Relaxed point defects in INa5O6 (C2/m)

Each is one defect in a periodic cell, named by the atoms that it adds and removes. Nearby atoms may have rearranged, and its site needn't be the most stable one. Unless it was free, the lattice is the bulk crystal's, which may come from another functional.

One O vacancy (I6Na30O35, charge +2), loosely relaxed in r2SCAN:
71
Lattice="0 -9.757 0 8.5869 -4.8785 -0.0099 -4.043 0 10.5077" pbc="T T T"
I 0.009 -9.761 0.027
Na 5.725 -6.443 0.004
Na 5.727 -3.317 0.004
O 1.313 -4.879 1.029
O 6.352 -11.048 1.117
O 6.343 -8.471 1.119
O 3.627 -6.235 1.109
O 7.041 -4.879 1.076
O 3.628 -3.524 1.11
O 0.768 -8.414 1.152
O 0.77 -1.346 1.154
Na 1.844 -6.53 2.635
Na 1.845 -3.23 2.635
Na 7.459 -9.758 2.746
Na -0.974 -8.121 2.682
Na 4.665 -4.879 2.651
Na -0.974 -1.637 2.682
Na 4.755 -11.64 2.798
Na 4.753 -7.875 2.796
Na 1.536 -9.758 2.863
O 5.818 -13.295 4.109
O 2.93 -11.104 4.085
O 5.243 -9.757 4.09
O 2.93 -8.411 4.086
O 0.085 -6.229 4.125
O 5.818 -6.22 4.109
O 0.083 -3.527 4.122
O -0.452 -9.758 4.21
O 2.401 -4.88 4.191
I 3.694 -9.759 5.205
Na 3.691 -6.483 5.246
I 0.84 -4.876 5.245
Na 3.692 -3.275 5.245
I -2.021 -9.758 5.264
Na 0.829 -8.123 5.273
Na -2.019 -6.505 5.254
Na -2.017 -3.254 5.254
Na 0.828 -1.636 5.273
O 4.477 -11.101 6.306
O 2.151 -9.758 6.306
O 4.476 -8.416 6.304
O -0.735 -4.879 6.288
O 4.998 -4.878 6.295
O -1.273 -8.407 6.379
O 1.593 -6.225 6.382
O 1.594 -3.532 6.383
O -1.272 -1.352 6.379
Na 2.715 -11.524 7.729
Na 2.713 -7.991 7.727
Na -0.207 -6.491 7.818
Na -2.94 -4.878 7.775
Na -0.206 -3.267 7.818
Na 5.552 -12.991 7.854
Na -0.218 -9.758 7.858
Na 5.552 -6.524 7.854
Na 2.719 -4.879 7.869
O 3.376 -9.755 9.346
O 3.806 -13.283 9.401
O -1.919 -6.222 9.355
O 3.805 -6.234 9.399
O 0.396 -4.88 9.432
O -1.918 -3.535 9.353
O 0.887 -11.05 9.472
O -2.447 -9.759 9.493
O 0.889 -8.469 9.471
I 1.886 -9.76 10.356
Na -1.276 -8.054 10.49
Na -3.928 -6.54 10.487
I -1.165 -4.878 10.482
Na -3.924 -3.219 10.485
Na -1.276 -1.705 10.492

One O vacancy (I6Na30O35, charge +1, atomic moments summing to 0.8 μB), loosely relaxed in r2SCAN:
71
Lattice="0 -9.757 0 8.5869 -4.8785 -0.0099 -4.043 0 10.5077" pbc="T T T"
I 0.03 -9.758 0.011
Na 0.031 -6.508 0.007
Na 0.031 -3.25 0.007
O 1.311 -4.879 1.042
O 0.786 -8.414 1.142
O 3.62 -6.233 1.115
O 7.056 -4.879 1.054
O 3.62 -3.525 1.115
O 0.786 -1.345 1.143
O 6.44 -11.126 1.155
O 6.439 -8.392 1.156
Na -1.007 -8.088 2.626
Na 1.839 -6.532 2.624
Na 4.675 -4.879 2.632
Na 1.84 -3.226 2.624
Na -1.007 -1.672 2.626
Na 7.47 -9.759 2.713
Na 4.78 -11.625 2.753
Na 4.78 -7.892 2.752
Na 1.537 -9.758 2.853
O 5.811 -13.293 4.104
O 2.949 -11.105 4.073
O 5.259 -9.759 4.105
O 2.948 -8.41 4.073
O 0.086 -6.227 4.135
O 5.812 -6.223 4.105
O 0.085 -3.531 4.133
O -0.458 -9.758 4.184
O 2.403 -4.88 4.19
I 3.704 -9.758 5.199
I -2.02 -0.001 5.25
Na 0.832 -8.122 5.272
Na -2.013 -6.499 5.261
Na 3.69 -6.489 5.255
I 0.846 -4.878 5.253
Na -2.012 -3.261 5.261
Na 3.69 -3.27 5.255
Na 0.831 -1.638 5.271
O 4.47 -11.1 6.316
O 2.15 -9.758 6.271
O 4.47 -8.417 6.315
O -0.72 -4.879 6.31
O 5.005 -4.879 6.292
O -1.269 -8.41 6.362
O 1.6 -6.226 6.382
O 1.601 -3.533 6.383
O -1.268 -1.35 6.362
Na 2.694 -11.445 7.806
Na 2.692 -8.071 7.804
Na -2.977 -4.879 7.815
Na -0.205 -9.757 7.869
Na -3.026 -8.106 7.867
Na -0.172 -6.525 7.868
Na 2.708 -4.88 7.883
Na -0.172 -3.233 7.867
Na -3.025 -1.653 7.868
O 3.828 -13.288 9.384
O 0.896 -11.129 9.359
O 3.251 -9.757 9.437
O 0.894 -8.387 9.361
O -1.937 -6.219 9.366
O 3.828 -6.228 9.383
O 0.388 -4.879 9.443
O -1.937 -3.538 9.366
O -2.425 -9.758 9.48
I 1.721 -9.759 10.457
Na -1.236 -8.057 10.468
Na 1.691 -6.474 10.496
I -1.175 -4.878 10.49
Na 1.692 -3.284 10.495
Na -1.236 -1.7 10.469

One I vacancy (I5Na30O36, charge -7), loosely relaxed in r2SCAN:
71
Lattice="0 -9.757 0 8.5869 -4.8785 -0.0099 -4.043 0 10.5077" pbc="T T T"
I 5.733 -9.753 0
Na 0.002 -2.936 0
Na 2.612 -8.224 0.124
Na 2.614 -1.535 0.124
O 1.292 -4.876 1.032
O 6.498 -11.09 1.125
O 4.208 -9.756 1.108
O 6.499 -8.419 1.127
O 3.598 -6.221 1.095
O 3.596 -3.537 1.094
O 6.419 -4.871 1.34
O 0.969 -7.939 1.674
O 0.973 -1.814 1.675
Na 7.568 -13.155 2.386
Na 7.576 -6.335 2.381
Na -0.675 -4.876 2.365
Na 4.723 -11.523 2.511
Na 1.767 -9.753 2.477
Na 4.723 -7.987 2.513
Na 4.742 -4.877 2.58
Na 1.93 -6.424 2.692
Na 1.93 -3.33 2.694
O 3.024 -11.123 4.09
O 5.332 -9.756 4.101
O 3.022 -8.384 4.088
O 5.747 -13.265 4.187
O -0.505 -9.753 4.168
O 0.055 -6.182 4.172
O 5.749 -6.243 4.187
O 0.056 -3.572 4.174
O 2.414 -4.878 4.325
Na 0.843 -1.616 5.048
Na 0.843 -8.135 5.05
I 6.564 -14.632 5.242
I 3.771 -9.753 5.166
Na -2.022 -6.494 5.255
I 0.774 -4.879 5.326
Na -2.021 -3.258 5.25
Na 3.702 -13.014 5.448
Na 3.7 -6.496 5.447
O 2.131 -9.753 6.171
O 4.488 -11.058 6.321
O -1.206 -8.389 6.311
O 4.488 -8.45 6.323
O 5.049 -4.878 6.331
O -1.205 -1.365 6.309
O 1.52 -6.246 6.408
O -0.786 -4.875 6.394
O 1.519 -3.508 6.405
Na 2.613 -11.303 7.801
Na 2.613 -8.205 7.803
Na -0.199 -9.757 7.917
Na -0.18 -6.646 7.983
Na 2.78 -4.878 8.014
Na -0.179 -3.108 7.982
Na 5.219 -9.756 8.129
Na -3.029 -8.293 8.116
Na -3.025 -1.476 8.111
O 3.571 -12.819 8.82
O 3.575 -6.692 8.822
O -1.875 -9.76 9.156
O 0.948 -11.095 9.401
O 0.946 -8.413 9.4
O -1.955 -6.212 9.368
O 0.335 -4.877 9.387
O -1.953 -3.544 9.369
O 3.25 -9.756 9.463
Na 1.929 -13.1 10.37
Na 1.933 -6.408 10.372
Na 4.542 -11.698 10.496
I -1.189 -4.879 10.499

One I vacancy (I5Na30O36, charge -6, atomic moments summing to 0.8 μB), loosely relaxed in r2SCAN:
71
Lattice="0 -9.757 0 8.5869 -4.8785 -0.0099 -4.043 0 10.5077" pbc="T T T"
Na 0.003 -6.786 0.008
I 2.86 -4.874 -0.001
Na 2.631 -8.203 0.131
Na 2.635 -1.551 0.124
O 1.304 -4.872 1.045
O 6.486 -11.092 1.115
O 4.194 -9.758 1.086
O 6.487 -8.421 1.116
O 3.62 -6.213 1.108
O 3.619 -3.537 1.111
O 6.48 -4.877 1.314
O 0.96 -7.961 1.639
O 0.959 -1.792 1.627
Na 7.582 -13.132 2.417
Na 7.579 -6.378 2.418
Na -0.691 -4.877 2.373
Na 4.717 -11.489 2.527
Na 1.763 -9.754 2.491
Na 4.715 -8.023 2.525
Na 4.776 -4.878 2.568
Na 1.923 -6.45 2.688
Na 1.921 -3.299 2.689
O 3.009 -11.122 4.093
O 5.312 -9.758 4.117
O 3.009 -8.391 4.092
O 5.761 -13.269 4.17
O -0.5 -9.756 4.172
O 0.061 -6.183 4.168
O 5.76 -6.24 4.171
O 0.061 -3.566 4.168
O 2.419 -4.876 4.298
Na 0.845 -8.134 5.073
Na 0.843 -1.617 5.078
I 3.744 -9.757 5.185
Na 6.565 -8.142 5.24
I -2.022 -9.755 5.254
Na -2.021 -6.488 5.253
I 0.799 -4.875 5.313
Na 3.7 -13.014 5.417
Na 3.699 -6.497 5.422
O 2.123 -9.756 6.198
O 4.484 -11.067 6.328
O -1.217 -8.39 6.325
O 4.484 -8.448 6.328
O 5.042 -4.874 6.323
O -1.217 -1.364 6.326
O 1.535 -6.241 6.404
O -0.769 -4.874 6.379
O 1.536 -3.509 6.403
Na 2.623 -11.334 7.808
Na 2.621 -8.181 7.807
Na -0.232 -9.756 7.927
Na -0.172 -6.608 7.971
Na 2.783 -4.877 8.004
Na -0.173 -3.144 7.968
Na 5.236 -9.755 8.122
Na -3.035 -8.251 8.076
Na -3.035 -1.502 8.073
O 3.586 -12.84 8.872
O 3.586 -6.67 8.856
O -1.937 -9.756 9.184
O 0.923 -11.096 9.385
O 0.922 -8.418 9.386
O -1.944 -6.212 9.38
O 0.351 -4.874 9.409
O -1.943 -3.537 9.379
O 3.241 -9.759 9.45
Na 1.909 -13.083 10.374
Na 1.914 -6.427 10.367
I 1.684 -9.756 10.493
Na 4.542 -7.845 10.49

One interstitial O atom (I6Na30O37, charge -2), loosely relaxed in r2SCAN:
73
Lattice="0 -9.757 0 8.5869 -4.8785 -0.0099 -4.043 0 10.5077" pbc="T T T"
Na 2.824 -11.337 0.037
I 5.699 -9.754 0.005
Na 2.853 -8.104 0.013
I 0.039 -9.655 0.051
Na 5.638 -6.494 0.064
O 1.311 -4.836 1.011
O 6.458 -11.096 1.129
O 4.152 -9.751 1.085
O 6.447 -8.41 1.137
O 3.606 -6.186 1.107
O 3.637 -3.513 1.096
O 0.827 -8.254 1.235
O 6.905 -4.811 1.179
O 0.863 -1.447 1.28
Na 4.919 -4.87 2.481
Na 4.697 -11.502 2.565
Na 1.884 -9.752 2.604
Na 4.701 -8.061 2.639
Na -0.978 -8.033 2.614
Na 1.83 -6.505 2.589
Na 1.819 -3.19 2.582
Na -0.965 -1.628 2.58
Na 7.409 -9.746 2.69
O 5.866 -13.272 4.067
O 2.978 -11.169 4.066
O 5.293 -9.833 4.087
O -0.395 -9.734 4.144
O 2.981 -8.452 4.106
O 0.029 -6.21 4.077
O 5.872 -6.222 4.081
O 0.047 -3.529 4.094
O 2.362 -4.9 4.188
Na 6.57 -11.401 5.229
I 3.743 -9.832 5.187
I -1.953 -9.742 5.199
Na 0.887 -8.15 5.212
Na 6.547 -8.118 5.208
I 0.789 -4.875 5.219
Na 3.704 -3.333 5.228
Na 0.865 -1.632 5.197
Na 3.675 -6.502 5.544
O 2.181 -9.843 6.239
O 5.11 -4.853 6.228
O 4.496 -11.184 6.307
O 4.523 -8.535 6.266
O -1.189 -8.391 6.321
O 1.464 -6.226 6.324
O -0.785 -4.847 6.281
O 1.556 -3.539 6.342
O -1.165 -1.336 6.307
Na 5.502 -13.038 7.844
Na 5.555 -9.743 7.842
Na 2.614 -8.307 7.84
Na -0.154 -3.179 7.847
Na 2.734 -11.465 7.891
Na -0.194 -6.562 7.86
Na -2.722 -1.588 7.92
Na -0.332 -9.722 7.993
O 3.793 -6.569 7.961
Na 2.463 -4.866 8.016
O 3.715 -13.096 9.264
O -1.91 -3.492 9.342
O 0.904 -11.097 9.386
O -2.263 -9.68 9.354
O 0.889 -8.418 9.402
O 3.376 -6.449 9.382
O -1.925 -6.184 9.357
O 0.386 -4.854 9.412
O 3.22 -9.767 9.468
Na 1.725 -12.999 10.479
Na 4.539 -11.348 10.489
Na 4.529 -8.081 10.47
I -1.172 -4.839 10.474

One interstitial O atom (I6Na30O37, charge -1, atomic moments summing to 0.9 μB), loosely relaxed in r2SCAN:
73
Lattice="0 -9.757 0 8.5869 -4.8785 -0.0099 -4.043 0 10.5077" pbc="T T T"
Na 2.829 -11.346 0.028
Na 2.862 -8.095 0.009
I 0.031 -9.614 0.081
Na 5.558 -6.513 0.085
O 1.266 -4.806 1.025
O 6.463 -11.104 1.101
O 4.15 -9.753 1.055
O 6.454 -8.418 1.104
O 3.56 -6.184 1.134
O 3.615 -3.504 1.115
O 0.808 -8.264 1.214
O 6.974 -4.761 1.159
O 0.809 -1.349 1.213
Na 4.852 -4.85 2.518
Na 4.706 -11.468 2.552
Na 7.533 -9.75 2.61
Na 4.708 -8.105 2.618
Na 1.834 -6.509 2.594
Na 7.587 -6.528 2.557
Na 1.843 -3.179 2.601
Na 1.806 -9.752 2.669
Na -0.998 -7.99 2.652
O 5.844 -13.274 4.093
O 2.982 -11.167 4.051
O 5.296 -9.822 4.107
O -0.417 -9.737 4.128
O 2.974 -8.453 4.082
O 0.07 -6.229 4.088
O 5.849 -6.22 4.085
O 0.091 -3.544 4.099
O 2.407 -4.905 4.172
I 3.736 -9.823 5.176
I -1.967 -9.744 5.197
Na 0.872 -8.155 5.206
Na 6.563 -8.153 5.22
I 0.84 -4.894 5.219
Na 3.73 -3.303 5.204
Na 0.861 -1.656 5.197
Na -2.013 -6.493 5.266
Na 3.733 -6.532 5.331
O 2.155 -9.857 6.206
O 4.476 -11.156 6.329
O 4.479 -8.498 6.268
O -1.21 -8.405 6.332
O 1.56 -6.252 6.326
O -0.713 -4.867 6.283
O 5.086 -4.874 6.267
O 1.619 -3.562 6.346
O -1.166 -1.337 6.288
Na 2.492 -8.295 7.729
Na 5.553 -12.937 7.839
Na 2.835 -4.957 7.786
Na 2.678 -11.493 7.853
Na -0.178 -6.504 7.872
Na -0.124 -3.254 7.867
Na -2.697 -1.592 7.857
Na -0.3 -9.743 7.953
Na 5.313 -9.669 7.996
O 3.927 -6.888 8.391
O 3.773 -13.137 9.308
O 0.887 -11.106 9.368
O 3.195 -9.779 9.414
O -2.372 -9.681 9.396
O 0.879 -8.418 9.381
O -1.965 -6.173 9.37
O -1.914 -3.485 9.359
O 3.351 -6.239 9.547
O 0.359 -4.873 9.456
Na 4.493 -8.043 10.396
Na 1.699 -3.257 10.45
Na 4.527 -11.315 10.491
I 1.655 -9.762 10.49
I -1.206 -4.831 10.496

One interstitial Na atom (I6Na31O36, charge +1), loosely relaxed in r2SCAN:
73
Lattice="0 -9.757 0 8.5869 -4.8785 -0.0099 -4.043 0 10.5077" pbc="T T T"
Na 2.776 -8.161 0.014
Na 2.776 -1.596 0.013
Na 5.559 -6.559 0.112
I 2.676 -4.88 0.079
Na 5.559 -3.198 0.114
O 6.912 -4.879 0.931
O 4.117 -9.756 1.035
O 0.646 -8.42 1.035
O 0.646 -1.338 1.033
O 6.441 -11.099 1.116
O 6.438 -8.417 1.115
O 1.132 -4.878 1.144
O 3.475 -6.222 1.176
O 3.473 -3.536 1.175
Na 7.539 -12.979 2.532
Na 7.54 -6.537 2.532
Na 4.696 -11.359 2.615
Na 4.696 -8.155 2.616
Na -0.914 -4.878 2.589
Na 4.656 -4.879 2.641
Na 1.706 -9.757 2.657
Na 1.826 -6.542 2.698
Na 1.824 -3.214 2.698
O 5.895 -13.288 4.058
O 2.946 -11.094 4.116
O -0.349 -9.759 4.102
O 2.944 -8.417 4.115
O 5.897 -6.225 4.059
O 5.27 -9.759 4.191
O 0.143 -6.218 4.209
O 0.144 -3.54 4.212
O 2.469 -4.878 4.297
Na 3.81 -12.952 5.132
Na 3.809 -6.561 5.134
I -1.899 -9.756 5.162
I 3.712 -9.755 5.245
Na -1.983 -6.476 5.231
Na -1.985 -3.282 5.23
Na 0.899 -11.395 5.264
Na 0.899 -8.118 5.264
I 0.885 -4.883 5.323
O 5.156 -4.878 6.198
O 2.156 -9.756 6.315
O -1.178 -8.412 6.31
O -1.177 -1.345 6.309
O 4.464 -11.113 6.364
O 4.464 -8.401 6.366
O -0.669 -4.877 6.381
O 1.661 -6.198 6.507
O 1.656 -3.56 6.504
Na 3.484 -4.878 7.252
Na -0.002 -9.757 7.752
Na 2.672 -11.458 7.865
Na 2.671 -8.056 7.867
Na -2.947 -8.023 7.851
Na -0.309 -6.613 7.896
Na -0.311 -3.143 7.896
Na -2.947 -1.736 7.852
Na 5.339 -9.758 7.989
Na 1.847 -4.877 8.496
O 3.675 -13.315 9.234
O 3.678 -6.199 9.235
O 0.877 -11.111 9.374
O -2.577 -9.758 9.369
O 3.188 -9.759 9.418
O 0.876 -8.404 9.375
O -2.076 -6.227 9.438
O -2.078 -3.531 9.439
O 0.171 -4.879 9.546
I 4.452 -4.877 10.412
Na 4.433 -11.401 10.476
I 1.639 -9.759 10.494
Na 4.433 -8.114 10.476

O in place of one Na atom (I6Na29O37, charge +1), loosely relaxed in r2SCAN:
72
Lattice="0 -9.757 0 8.5869 -4.8785 -0.0099 -4.043 0 10.5077" pbc="T T T"
Na 8.548 -11.3 0.035
I 0.094 -9.647 0.009
Na 8.56 -8.081 0.008
I 2.829 -4.824 0.021
Na 5.69 -12.913 0.127
Na 5.622 -6.452 0.102
O 6.465 -10.98 1.03
O 4.156 -9.673 0.978
O 0.84 -8.352 1.085
O 6.475 -8.326 1.099
O 3.553 -6.191 1.133
O 1.261 -4.815 1.068
O 0.746 -1.244 1.133
O 3.583 -3.494 1.159
O 6.901 -4.717 1.419
O 7.068 -13.342 2.458
Na 4.721 -11.379 2.509
Na 4.709 -8.154 2.615
Na 1.729 -6.577 2.572
Na -0.995 -4.965 2.624
Na -0.981 -1.828 2.595
Na 1.865 -3.207 2.668
Na 1.636 -9.717 2.794
Na 4.413 -4.973 2.793
O 6.126 -13.43 3.511
O 2.989 -11.136 4.106
O 2.989 -8.441 4.126
O 5.907 -6.349 4.095
O -0.278 -10.043 4.228
O 5.303 -9.807 4.172
O 0.148 -6.233 4.184
O 2.451 -4.894 4.22
O 0.128 -3.565 4.174
I 3.745 -9.791 5.23
Na 0.893 -8.152 5.164
Na -1.932 -6.534 5.162
I -1.835 -0.201 5.199
Na 3.716 -6.534 5.261
I 0.882 -4.916 5.292
Na -1.978 -3.378 5.272
Na 3.612 -3.243 5.31
Na 0.974 -1.743 5.316
O 5.106 -4.778 6.004
O -1.188 -8.488 6.179
O 2.183 -9.799 6.294
O 4.51 -11.149 6.355
O 4.494 -8.437 6.36
O 1.658 -6.253 6.43
O -0.678 -4.924 6.355
O 1.63 -3.575 6.439
O -1.266 -1.441 6.458
Na 5.56 -12.947 7.74
Na -0.014 -9.725 7.766
Na 2.653 -8.079 7.781
Na 2.738 -11.39 7.916
Na 5.504 -9.751 7.914
Na 5.506 -6.566 7.877
Na -0.139 -6.505 7.944
Na -0.199 -3.189 7.896
Na 2.371 -4.848 8.149
O 0.939 -11.03 9.323
O 0.928 -8.306 9.318
O -2.518 -9.735 9.356
O 3.252 -9.644 9.382
O -1.944 -6.168 9.387
O -1.96 -3.473 9.394
O 3.757 -13.229 9.467
O 0.379 -4.81 9.496
O 3.649 -6.074 9.598
I 1.685 -9.664 10.447
Na -1.149 -11.323 10.487
Na -1.157 -8.08 10.468

O in place of one Na atom (I6Na29O37, charge -1), loosely relaxed in r2SCAN:
72
Lattice="0 -9.757 0 8.5869 -4.8785 -0.0099 -4.043 0 10.5077" pbc="T T T"
Na 2.892 -11.359 0.001
Na 0.03 -3.269 0.01
Na 5.83 -12.976 0.101
Na -0.007 -6.527 0.062
O 4.194 -9.687 0.95
O 6.499 -11.014 0.992
O 0.827 -8.444 1.038
O 7.068 -4.977 0.97
O 6.507 -8.368 1.065
O 3.668 -6.206 1.124
O 1.34 -4.887 1.051
O 3.638 -3.52 1.101
O 0.812 -1.367 1.104
Na 5.134 -4.774 2.39
Na 4.657 -11.306 2.494
Na 4.689 -8.068 2.556
Na 1.829 -6.542 2.63
Na 1.897 -3.248 2.636
Na -0.979 -1.702 2.588
Na 7.466 -9.939 2.69
Na 1.512 -9.692 2.789
O 6.269 -12.674 3.148
O 2.93 -11.083 4.095
O 5.249 -9.724 4.143
O 2.934 -8.396 4.102
O 5.868 -6.285 4.131
O 0.149 -6.201 4.197
O 2.421 -4.851 4.242
O 0.096 -3.533 4.156
O 5.624 -13.352 4.283
O -0.431 -9.861 4.26
Na 6.603 -11.428 5.101
I 3.701 -9.747 5.214
Na 0.808 -8.123 5.219
Na 3.721 -6.485 5.2
I 0.863 -4.875 5.289
Na -2.003 -3.324 5.25
Na 3.657 -3.253 5.284
Na 0.886 -1.66 5.29
I -1.952 -0.131 5.327
O 4.472 -11.099 6.326
O 2.149 -9.747 6.281
O 4.474 -8.408 6.336
O 5.047 -4.955 6.322
O -0.708 -4.884 6.344
O -1.232 -8.476 6.39
O 1.628 -6.218 6.425
O 1.61 -3.52 6.424
O -1.23 -1.448 6.453
Na 2.705 -8.045 7.798
Na 2.725 -11.406 7.864
Na -0.206 -9.759 7.929
Na 5.532 -9.775 7.882
Na -3.015 -8.123 7.862
Na -0.153 -6.544 7.889
Na 2.66 -4.88 7.942
Na -0.142 -3.201 7.913
Na -3.015 -1.743 7.907
O 3.823 -13.298 9.345
O 0.961 -11.071 9.305
O 0.956 -8.355 9.288
O 3.851 -6.253 9.322
O -2.44 -9.794 9.389
O 3.284 -9.691 9.351
O -1.903 -6.224 9.381
O 0.423 -4.861 9.446
O -1.916 -3.535 9.37
I 1.718 -9.703 10.418
Na 1.722 -6.505 10.429
Na -1.179 -8.131 10.489
I -1.143 -4.871 10.5
I -3.997 -0.02 10.481

O in place of one Na atom (I6Na29O37, charge -3), loosely relaxed in r2SCAN:
72
Lattice="0 -9.757 0 8.5869 -4.8785 -0.0099 -4.043 0 10.5077" pbc="T T T"
Na 8.499 -8.142 0.07
Na 8.446 -11.296 0.164
O 7.057 -4.934 0.984
O 1.303 -4.804 0.985
O 0.781 -8.437 1.105
O 6.419 -8.161 1.1
O 3.554 -6.191 1.111
O 3.609 -3.526 1.096
O 0.797 -1.35 1.1
O 6.473 -11.535 1.196
O 3.964 -9.665 1.166
O 7.316 -11.041 2.339
Na 2.077 -9.737 2.495
Na 1.515 -6.428 2.513
Na 7.529 -13.171 2.575
Na 4.75 -8.105 2.637
Na 7.54 -6.691 2.566
Na 1.802 -3.216 2.594
Na 4.88 -11.242 2.654
Na 4.516 -4.877 2.721
O 5.776 -13.338 4.144
O 5.784 -6.243 4.144
O 2.968 -11.079 4.162
O -0.482 -9.805 4.206
O 2.933 -8.395 4.181
O 2.51 -4.829 4.206
O 0.211 -3.489 4.219
O 5.24 -9.691 4.274
O 0.283 -6.238 4.321
Na -1.87 -6.411 4.949
Na -1.936 -3.308 5.219
Na 3.755 -12.956 5.263
Na 0.87 -11.356 5.287
I 3.699 -9.729 5.3
Na 0.862 -8.149 5.285
Na 3.705 -6.507 5.253
I 6.553 -4.895 5.257
I 0.947 -4.84 5.31
O 2.129 -9.737 6.334
O -1.273 -8.406 6.349
O 5.006 -4.885 6.345
O 4.459 -11.083 6.41
O 4.446 -8.372 6.42
O -0.624 -4.833 6.351
O 1.722 -3.49 6.427
O -1.281 -1.36 6.378
O 1.734 -6.166 6.48
Na 2.895 -4.833 7.815
Na 2.664 -11.362 7.929
Na -0.261 -9.752 7.923
Na -2.991 -7.985 7.883
Na 2.664 -8.024 7.884
Na -0.145 -6.509 7.867
Na -0.112 -3.172 7.894
Na -2.982 -1.743 7.905
Na 5.315 -9.731 8.051
O 0.802 -11.229 9.176
O 0.818 -8.261 9.236
O 3.372 -9.663 9.314
O 3.846 -6.221 9.329
O -1.929 -3.498 9.33
O 3.845 -13.277 9.361
O -2.447 -9.75 9.409
O -1.956 -6.204 9.352
O 0.366 -4.878 9.422
Na 1.642 -6.436 10.449
Na 1.644 -3.282 10.413
Na -1.099 -11.356 10.486
I -4.002 -9.762 10.481
I 1.634 -9.619 10.463
Na -1.19 -8.088 10.497
I -1.196 -4.844 10.463

O in place of one Na atom (I6Na29O37, charge -2, atomic moments summing to 0.9 μB), loosely relaxed in r2SCAN:
72
Lattice="0 -9.757 0 8.5869 -4.8785 -0.0099 -4.043 0 10.5077" pbc="T T T"
Na 2.902 -11.358 -0.001
I 2.897 -4.87 0.001
Na 0.031 -3.268 0.017
Na 5.837 -12.979 0.129
Na 0 -6.522 0.059
O 6.516 -10.998 0.963
O 4.206 -9.674 0.952
O 0.833 -8.443 1.048
O 7.083 -4.979 0.976
O 6.516 -8.357 1.055
O 3.663 -6.203 1.131
O 1.337 -4.884 1.06
O 3.63 -3.515 1.108
O 0.825 -1.369 1.111
Na 5.15 -4.789 2.408
Na 4.607 -11.298 2.498
Na 4.733 -8.026 2.596
Na 1.816 -6.551 2.637
Na -0.973 -1.699 2.615
Na 1.888 -3.251 2.655
Na 7.37 -9.988 2.754
Na 1.47 -9.695 2.826
O 6.276 -12.583 3.029
O 5.502 -13.171 4.121
O 2.918 -11.09 4.109
O 2.935 -8.408 4.108
O 5.824 -6.373 4.05
O -0.331 -9.923 4.247
O 5.246 -9.746 4.156
O 0.143 -6.22 4.207
O 2.408 -4.87 4.235
O 0.087 -3.557 4.156
Na 6.602 -11.47 5.127
I 3.695 -9.758 5.224
Na 0.78 -8.152 5.243
Na 3.753 -6.49 5.168
Na -2.008 -3.307 5.248
I 0.858 -4.888 5.292
Na 3.661 -3.271 5.28
Na 0.876 -1.681 5.322
I -1.956 -0.117 5.305
O 4.462 -11.104 6.344
O 2.152 -9.752 6.299
O 4.473 -8.418 6.341
O -0.713 -4.888 6.348
O 1.631 -6.227 6.424
O 4.93 -4.956 6.396
O 1.612 -3.538 6.426
O -1.186 -8.384 6.486
O -1.241 -1.468 6.48
Na 2.696 -8.033 7.783
Na 2.912 -4.894 7.762
Na 2.724 -11.409 7.873
Na -0.238 -9.759 7.937
Na -3 -8.142 7.852
Na -0.171 -6.579 7.863
Na -3.028 -4.899 7.875
Na -0.141 -3.211 7.905
Na -3.015 -1.725 7.895
O 0.962 -11.057 9.305
O 3.286 -9.674 9.333
O 0.958 -8.343 9.29
O 3.862 -6.257 9.335
O 3.833 -13.3 9.358
O -2.424 -9.792 9.407
O -1.91 -6.219 9.393
O -1.922 -3.534 9.378
O 0.41 -4.854 9.457
I 1.724 -9.687 10.413
Na 1.729 -6.482 10.412
I -3.985 -9.782 10.487
Na -1.17 -8.123 10.5

O in place of one Na atom (I6Na29O37, charge +2, atomic moments summing to 0.9 μB), loosely relaxed in r2SCAN:
72
Lattice="0 -9.757 0 8.5869 -4.8785 -0.0099 -4.043 0 10.5077" pbc="T T T"
Na 5.655 -12.88 0.049
Na 8.557 -11.295 0.033
I 2.846 -4.831 0.032
Na -0.003 -3.244 0.019
Na 5.641 -6.475 0.1
O 6.474 -11.001 1.033
O 4.168 -9.669 0.958
O 0.839 -8.389 1.03
O 6.497 -8.336 1.106
O 3.576 -6.194 1.146
O 1.284 -4.825 1.083
O 0.709 -1.234 1.101
O 3.598 -3.489 1.163
O 6.703 -4.623 1.639
O 6.932 -13.32 2.454
Na 4.674 -11.32 2.489
Na 4.694 -8.153 2.596
Na 1.753 -6.568 2.6
Na -0.99 -4.975 2.629
Na -0.986 -1.892 2.63
Na 1.884 -3.223 2.693
Na 1.645 -9.719 2.782
Na 4.36 -4.951 2.836
O 6.037 -13.225 3.469
O 2.975 -11.135 4.1
O 2.977 -8.436 4.119
O 5.89 -6.302 4.126
O -0.354 -9.993 4.225
O 5.287 -9.794 4.159
O 0.147 -6.228 4.185
O 2.454 -4.894 4.233
O 0.119 -3.558 4.176
I 3.735 -9.788 5.223
Na 0.889 -8.131 5.183
Na -1.938 -6.513 5.157
Na 3.684 -6.545 5.275
I 0.881 -4.912 5.298
Na -1.983 -3.413 5.265
Na 3.606 -3.242 5.325
Na 0.976 -1.734 5.302
I -1.842 -0.245 5.302
O 5.097 -4.805 6.072
O -1.208 -8.498 6.206
O 4.509 -11.148 6.342
O 2.168 -9.79 6.28
O 4.494 -8.437 6.355
O 1.648 -6.258 6.43
O -0.678 -4.924 6.361
O 1.625 -3.569 6.439
O -1.237 -1.485 6.503
Na 5.57 -12.877 7.718
Na 0.016 -9.712 7.787
Na 2.651 -8.097 7.767
Na 2.735 -11.371 7.887
Na 5.539 -9.765 7.897
Na 5.507 -6.703 7.872
Na -0.182 -3.21 7.898
Na -0.125 -6.498 7.953
Na 2.356 -4.871 8.127
O 0.96 -11.027 9.315
O -2.417 -9.756 9.267
O 0.955 -8.306 9.32
O 3.778 -13.261 9.443
O 3.272 -9.657 9.385
O -1.929 -6.177 9.4
O -1.941 -3.482 9.402
O 3.705 -6.09 9.536
O 0.405 -4.824 9.512
I -3.844 -9.673 10.392
I 1.706 -9.669 10.442
Na -1.096 -11.347 10.471
Na -1.098 -8.059 10.458
